Relaxed structures: I41/a SrWO4(001) on F-43m GaAs(110)

3 cells of SrWO4(001) on 4 of GaAs(110), with [110] along [1-10]; the film is strained by +4.5% and −1.5% in the plane and −0.9% along its normal. The learned potential PET-MAD placed the film on the substrate, for up to three pairs of terminations. DFT then relaxed up to 6 Å on each side of the interface, with the rest of the substrate held and the rest of the film rigid, and the same atoms of each slab alone.

The interface (48 As, 48 Ga, 84 O, 21 Sr and 21 W atoms), relaxed in r2SCAN+rVV10:
222
Lattice="-7.9899 0 0 -3.9949 -11.2994 0 0 0 57.6" pbc="T T F"
As -7.998 -10.071 7.072
As -4.003 -10.071 7.072
As -7.998 -4.421 7.072
As -4.003 -4.421 7.072
Ga -9.995 -8.879 7.741
Ga -6 -8.879 7.741
Ga -6 -3.229 7.741
Ga -2.005 -3.229 7.741
Ga -7.991 -11.285 9.225
Ga -3.996 -11.285 9.225
Ga -7.991 -5.635 9.225
Ga -3.996 -5.635 9.225
As -9.99 -7.053 9.325
As -5.995 -7.053 9.325
As -5.995 -1.403 9.325
As -2 -1.403 9.325
As -7.991 -9.912 11.291
As -3.996 -9.912 11.291
Ga -9.988 -8.489 11.323
Ga -5.992 -8.489 11.323
As -7.991 -4.263 11.291
As -3.996 -4.263 11.291
Ga -5.992 -2.839 11.323
Ga -1.998 -2.839 11.323
As -9.987 -7.062 13.305
As -5.992 -7.062 13.305
Ga -7.99 -5.65 13.305
Ga -3.995 -5.65 13.305
As -5.992 -1.412 13.305
As -1.998 -1.412 13.305
Ga -3.995 0 13.305
Ga 0 0 13.305
As -7.99 -9.887 15.302
As -3.995 -9.887 15.302
Ga -9.987 -8.475 15.302
Ga -5.992 -8.475 15.302
As -7.99 -4.237 15.302
As -3.995 -4.237 15.302
Ga -5.992 -2.825 15.302
Ga -1.998 -2.825 15.302
As -9.987 -7.062 17.299
As -5.992 -7.062 17.299
Ga -7.99 -5.65 17.299
Ga -3.995 -5.65 17.299
As -5.992 -1.412 17.299
As -1.998 -1.412 17.299
Ga -3.995 0 17.299
Ga 0 0 17.299
As -7.99 -9.887 19.297
As -3.995 -9.887 19.297
Ga -9.987 -8.475 19.297
Ga -5.992 -8.475 19.297
As -7.99 -4.237 19.297
As -3.995 -4.237 19.297
Ga -5.992 -2.825 19.297
Ga -1.998 -2.825 19.297
As -9.987 -7.062 21.294
As -5.992 -7.062 21.294
Ga -7.99 -5.65 21.294
Ga -3.995 -5.65 21.294
As -5.992 -1.412 21.294
As -1.998 -1.412 21.294
Ga -3.995 0 21.294
Ga 0 0 21.294
As -7.99 -9.887 23.292
As -3.995 -9.887 23.292
Ga -9.987 -8.475 23.292
Ga -5.992 -8.475 23.292
As -7.99 -4.237 23.292
As -3.995 -4.237 23.292
Ga -5.992 -2.825 23.292
Ga -1.998 -2.825 23.292
Ga -7.988 -5.729 25.238
Ga -4.012 -5.729 25.239
As -5.988 -1.34 25.248
Ga -3.978 -11.233 25.325
As -6.001 -7.141 25.295
As -1.99 -1.341 25.256
Ga -7.996 -11.222 25.353
As -9.992 -7.137 25.365
As -7.946 -4.24 27.143
As -4.04 -4.173 27.093
Ga -1.981 -2.919 27.087
Ga -6.025 -2.774 27.187
Ga -5.978 -8.502 27.346
As -3.978 -9.898 27.421
As -7.996 -9.912 27.486
Ga -9.979 -8.402 27.538
Ga -4.035 -5.562 29.032
Ga -7.848 -5.689 29.073
Ga -3.97 -0.506 29.116
Ga -0.154 -0.412 29.07
As -5.891 -7.064 29.279
As -2.019 -1.94 29.259
As -6.085 -1.719 29.383
As -9.972 -6.8 29.484
O -4.396 -4.313 30.706
O -7.479 -4.607 30.81
O -4.7 -11.113 31.013
O -3.67 -0.119 31.12
O -10.97 -9.136 31.192
O -8.108 -8.313 31.374
W -5.93 -4.247 31.687
Sr -1.93 -4.29 31.868
W -2.094 -0.339 32.004
W -9.741 -8.185 32.051
Sr -5.766 -8.097 32.119
Sr -6.067 -0.211 32.098
O -6.173 -2.8 32.696
O -10.292 -6.597 32.787
O -5.647 -5.606 32.794
O -1.67 -1.896 32.783
O -6.166 -10.342 33.208
O -9.586 -9.386 33.412
O -3.506 -3.78 33.847
O -4.236 -0.915 33.841
O -8.289 -4.664 33.868
O -7.44 -7.496 33.98
O -7.562 -0.048 34.023
O -4.238 -8.425 34.054
W -3.865 -2.343 34.849
W -7.868 -6.057 34.919
Sr -3.837 -6.088 34.858
Sr -7.882 -2.365 34.864
Sr -7.843 -9.856 35.003
W -3.846 -9.876 35.019
O -5.33 -2.706 35.808
O -2.406 -1.951 35.813
O -9.331 -6.459 35.875
O -6.403 -5.643 35.86
O -5.306 -10.207 35.988
O -10.416 -9.549 36.046
O -7.303 -8.325 36.867
O -4.422 -7.616 36.869
O -3.308 -4.558 36.867
O -8.417 -3.85 36.869
O -7.303 -0.792 36.867
O -4.422 -0.083 36.869
Sr -9.858 -7.973 37.864
W -5.863 -7.972 37.86
Sr -5.863 -4.206 37.864
W -1.868 -4.206 37.86
W -5.863 -0.439 37.86
Sr -1.868 -0.44 37.864
O -10.231 -10.303 38.864
O -5.497 -9.408 38.864
O -6.236 -6.537 38.864
O -9.492 -5.642 38.864
O -2.241 -2.77 38.864
O -5.497 -1.876 38.864
O -7.492 -11.292 39.784
O -8.233 -8.421 39.785
O -3.497 -7.526 39.784
O -4.238 -4.655 39.785
O -7.492 -3.759 39.784
O -8.233 -0.888 39.785
W -7.861 -9.857 40.789
Sr -3.865 -9.857 40.785
Sr -7.86 -6.09 40.785
W -3.866 -6.09 40.789
W -7.861 -2.324 40.789
Sr -3.865 -2.324 40.785
O -9.3 -10.209 41.784
O -6.42 -9.5 41.778
O -5.305 -6.442 41.784
O -2.425 -5.733 41.778
O -1.31 -2.676 41.784
O -6.42 -1.967 41.778
O -3.308 -8.325 42.734
O -8.417 -7.616 42.736
O -7.303 -4.558 42.734
O -4.422 -3.85 42.736
O -3.308 -0.792 42.734
O -0.427 -0.083 42.736
W -9.858 -7.972 43.727
Sr -5.863 -7.973 43.731
W -5.863 -4.206 43.727
Sr -1.868 -4.206 43.731
Sr -5.863 -0.44 43.731
W -1.868 -0.439 43.727
O -6.236 -10.303 44.731
O -9.492 -9.408 44.731
O -10.231 -6.537 44.731
O -5.497 -5.642 44.731
O -6.236 -2.77 44.731
O -1.502 -1.876 44.731
O -11.523 -11.27 45.672
O -4.205 -8.442 45.675
O -7.528 -7.504 45.672
O -8.2 -4.676 45.675
O -3.533 -3.737 45.672
O -4.205 -0.909 45.675
Sr -7.863 -9.856 46.666
W -3.869 -9.857 46.702
W -7.864 -6.09 46.702
Sr -3.868 -6.09 46.666
Sr -7.863 -2.323 46.666
W -3.869 -2.324 46.702
O -5.379 -10.17 47.623
O -10.349 -9.531 47.618
O -9.374 -6.403 47.623
O -6.354 -5.765 47.618
O -5.379 -2.637 47.623
O -2.359 -1.998 47.618
O -7.432 -8.238 48.599
O -4.298 -7.691 48.613
O -3.437 -4.471 48.599
O -8.293 -3.925 48.613
O -7.432 -0.705 48.599
O -4.298 -0.159 48.613
Sr -9.863 -7.969 49.535
W -5.869 -7.969 49.488
Sr -5.868 -4.203 49.535
W -1.874 -4.203 49.488
W -5.869 -0.436 49.488
Sr -1.873 -0.436 49.535
O -10.073 -10.31 50.502
O -5.665 -9.397 50.501
O -6.078 -6.544 50.502
O -9.66 -5.63 50.501
O -2.083 -2.777 50.502
O -5.665 -1.864 50.501

The strained slab of I41/a SrWO4(001) alone (84 O, 21 Sr and 21 W atoms), relaxed in r2SCAN+rVV10:
126
Lattice="-7.9899 0 0 -3.9949 -11.2994 0 0 0 33.6" pbc="T T F"
O -3.306 -8.235 7.089
O -8.432 -7.743 7.089
O -7.301 -4.469 7.089
O -4.437 -3.976 7.089
O -3.306 -0.702 7.089
O -0.442 -0.21 7.089
Sr -5.87 -7.992 8.039
Sr -1.875 -4.225 8.039
Sr -5.87 -0.459 8.039
W -9.864 -7.991 8.087
W -5.869 -4.224 8.087
W -1.874 -0.458 8.087
O -6.183 -10.239 9.026
O -9.55 -9.51 9.024
O -10.178 -6.473 9.026
O -5.555 -5.744 9.024
O -6.183 -2.706 9.026
O -1.56 -1.977 9.024
O -4.206 -8.427 9.941
O -7.531 -7.556 9.941
O -8.201 -4.661 9.941
O -3.536 -3.79 9.941
O -4.206 -0.894 9.941
O -7.531 -0.024 9.941
Sr -7.866 -9.875 10.932
W -3.87 -9.875 10.94
W -7.865 -6.108 10.94
Sr -3.871 -6.109 10.932
Sr -7.866 -2.342 10.932
W -3.87 -2.342 10.94
O -5.322 -10.232 11.916
O -10.406 -9.517 11.914
O -9.317 -6.465 11.916
O -6.411 -5.75 11.914
O -5.322 -2.699 11.916
O -2.416 -1.984 11.914
O -7.306 -8.346 12.883
O -4.425 -7.637 12.886
O -3.312 -4.579 12.883
O -8.42 -3.871 12.886
O -7.306 -0.813 12.883
O -4.425 -0.104 12.886
Sr -9.861 -7.993 13.88
W -5.866 -7.993 13.877
Sr -5.866 -4.227 13.88
W -1.871 -4.226 13.877
W -5.866 -0.46 13.877
Sr -1.871 -0.46 13.88
O -10.234 -10.324 14.881
O -5.5 -9.429 14.881
O -6.239 -6.557 14.881
O -9.495 -5.663 14.881
O -2.244 -2.791 14.881
O -5.5 -1.896 14.881
O -8.236 -8.442 15.802
O -3.5 -7.546 15.8
O -4.242 -4.675 15.802
O -7.495 -3.78 15.8
O -8.236 -0.909 15.802
O -3.5 -0.014 15.8
W -7.864 -9.877 16.805
Sr -3.868 -9.877 16.802
Sr -7.863 -6.111 16.802
W -3.869 -6.111 16.805
W -7.864 -2.344 16.805
Sr -3.868 -2.344 16.802
O -9.303 -10.229 17.801
O -6.423 -9.52 17.794
O -5.308 -6.463 17.801
O -2.428 -5.754 17.794
O -1.313 -2.697 17.801
O -6.423 -1.987 17.794
O -3.312 -8.346 18.75
O -8.42 -7.637 18.753
O -7.306 -4.579 18.75
O -4.425 -3.871 18.753
O -3.312 -0.813 18.75
O -0.43 -0.104 18.753
W -9.861 -7.993 19.744
Sr -5.866 -7.993 19.747
W -5.866 -4.226 19.744
Sr -1.871 -4.227 19.747
Sr -5.866 -0.46 19.747
W -1.871 -0.46 19.744
O -6.239 -10.324 20.747
O -9.495 -9.429 20.748
O -10.234 -6.557 20.747
O -5.5 -5.663 20.748
O -6.239 -2.791 20.747
O -1.505 -1.896 20.748
O -11.526 -11.291 21.688
O -4.208 -8.463 21.691
O -7.531 -7.524 21.688
O -8.203 -4.696 21.691
O -3.536 -3.758 21.688
O -4.208 -0.93 21.691
Sr -7.866 -9.877 22.683
W -3.872 -9.878 22.718
W -7.867 -6.111 22.718
Sr -3.871 -6.11 22.683
Sr -7.866 -2.344 22.683
W -3.872 -2.345 22.718
O -5.382 -10.19 23.639
O -10.352 -9.552 23.635
O -9.377 -6.424 23.639
O -6.357 -5.786 23.635
O -5.382 -2.657 23.639
O -2.362 -2.019 23.635
O -7.435 -8.258 24.615
O -4.301 -7.712 24.63
O -3.441 -4.492 24.615
O -8.296 -3.946 24.63
O -7.435 -0.726 24.615
O -4.302 -0.179 24.63
W -5.872 -7.99 25.505
W -1.877 -4.224 25.505
W -5.872 -0.457 25.505
Sr -9.866 -7.99 25.551
Sr -5.871 -4.224 25.551
Sr -1.876 -0.457 25.551
O -10.076 -10.331 26.519
O -5.668 -9.417 26.517
O -6.081 -6.564 26.519
O -9.663 -5.651 26.517
O -2.086 -2.798 26.519
O -5.668 -1.884 26.517
